Relaxed crystal structures

Ru7IrB16 (Imm2), relaxed in r2SCAN:
{"group": "Imm2", "cell": {"a": 5.741, "b": 9.32, "c": 8.088}, "sites": [["Ir", "2a", 0, 0, 0.0776], ["Ru", "2a", 0, 0, 0.5789], ["Ru", "2b", 0, 0.5, 0.0777], ["Ru", "2b", 0, 0.5, 0.5759], ["Ru", "8e", 0.251, 0.2512, 0.9217], ["B", "4d", 0, 0.0975, 0.3226], ["B", "4d", 0, 0.098, 0.8199], ["B", "4d", 0, 0.4023, 0.3182], ["B", "4d", 0, 0.4032, 0.8185], ["B", "8e", 0.253, 0.1538, 0.1801], ["B", "8e", 0.2503, 0.1527, 0.6815]]}

NiRu7B16 (Imm2), relaxed in r2SCAN:
{"group": "Imm2", "cell": {"a": 5.726, "b": 9.241, "c": 8.032}, "sites": [["Ni", "2a", 0, 0, 0.0895], ["Ru", "2a", 0, 0, 0.5736], ["Ru", "2b", 0, 0.5, 0.076], ["Ru", "2b", 0, 0.5, 0.575], ["Ru", "8e", 0.2534, 0.2519, 0.9257], ["B", "4d", 0, 0.0995, 0.3172], ["B", "4d", 0, 0.0921, 0.8271], ["B", "4d", 0, 0.401, 0.3189], ["B", "4d", 0, 0.4008, 0.817], ["B", "8e", 0.2468, 0.1507, 0.18], ["B", "8e", 0.246, 0.1521, 0.6846]]}

Ru7RhB16 (Imm2), relaxed in r2SCAN:
{"group": "Imm2", "cell": {"a": 5.744, "b": 9.301, "c": 8.08}, "sites": [["Rh", "2a", 0, 0, 0.0765], ["Ru", "2a", 0, 0, 0.5779], ["Ru", "2b", 0, 0.5, 0.0779], ["Ru", "2b", 0, 0.5, 0.5764], ["Ru", "8e", 0.2513, 0.2504, 0.9224], ["B", "4d", 0, 0.0977, 0.3214], ["B", "4d", 0, 0.0982, 0.8193], ["B", "4d", 0, 0.4024, 0.3187], ["B", "4d", 0, 0.4029, 0.8185], ["B", "8e", 0.2526, 0.1534, 0.1809], ["B", "8e", 0.2504, 0.1526, 0.6815]]}

Ru7PtB16 (Imm2), relaxed in r2SCAN:
{"group": "Imm2", "cell": {"a": 5.769, "b": 9.335, "c": 8.097}, "sites": [["Pt", "2a", 0, 0, 0.0766], ["Ru", "2a", 0, 0, 0.5777], ["Ru", "2b", 0, 0.5, 0.0777], ["Ru", "2b", 0, 0.5, 0.5758], ["Ru", "8e", 0.2527, 0.2514, 0.9211], ["B", "4d", 0, 0.0986, 0.3251], ["B", "4d", 0, 0.0979, 0.8185], ["B", "4d", 0, 0.4027, 0.318], ["B", "4d", 0, 0.4036, 0.8176], ["B", "8e", 0.2564, 0.1556, 0.1801], ["B", "8e", 0.2503, 0.1527, 0.6818]]}

Ru7IrB16 (Pmm2), relaxed in r2SCAN:
{"group": "Pmm2", "cell": {"a": 2.875, "b": 9.312, "c": 8.085}, "sites": [["Ir", "1a", 0, 0, 0.0786], ["Ru", "1a", 0, 0, 0.5806], ["Ru", "1b", 0, 0.5, 0.0765], ["Ru", "1b", 0, 0.5, 0.5759], ["Ru", "2h", 0.5, 0.2526, 0.9222], ["Ru", "2h", 0.5, 0.2502, 0.4228], ["B", "2g", 0, 0.0972, 0.3236], ["B", "2g", 0, 0.0981, 0.8207], ["B", "2g", 0, 0.4024, 0.3184], ["B", "2g", 0, 0.4025, 0.818], ["B", "2h", 0.5, 0.1547, 0.1813], ["B", "2h", 0.5, 0.1528, 0.683], ["B", "2h", 0.5, 0.3478, 0.1812], ["B", "2h", 0.5, 0.3478, 0.6799]]}

Ru7IrB16 (Pmm2), relaxed in r2SCAN:
{"group": "Pmm2", "cell": {"a": 5.741, "b": 4.659, "c": 8.089}, "sites": [["Ir", "1a", 0, 0, 0.0778], ["Ru", "1a", 0, 0, 0.5786], ["Ru", "1c", 0.5, 0, 0.076], ["Ru", "1c", 0.5, 0, 0.5772], ["Ru", "2f", 0.2514, 0.5, 0.9213], ["Ru", "2f", 0.2495, 0.5, 0.4221], ["B", "2g", 0, 0.195, 0.3225], ["B", "2g", 0, 0.1957, 0.8194], ["B", "2h", 0.5, 0.1939, 0.3188], ["B", "2h", 0.5, 0.1954, 0.8181], ["B", "4i", 0.2529, 0.3075, 0.1807], ["B", "4i", 0.2503, 0.3054, 0.6808]]}
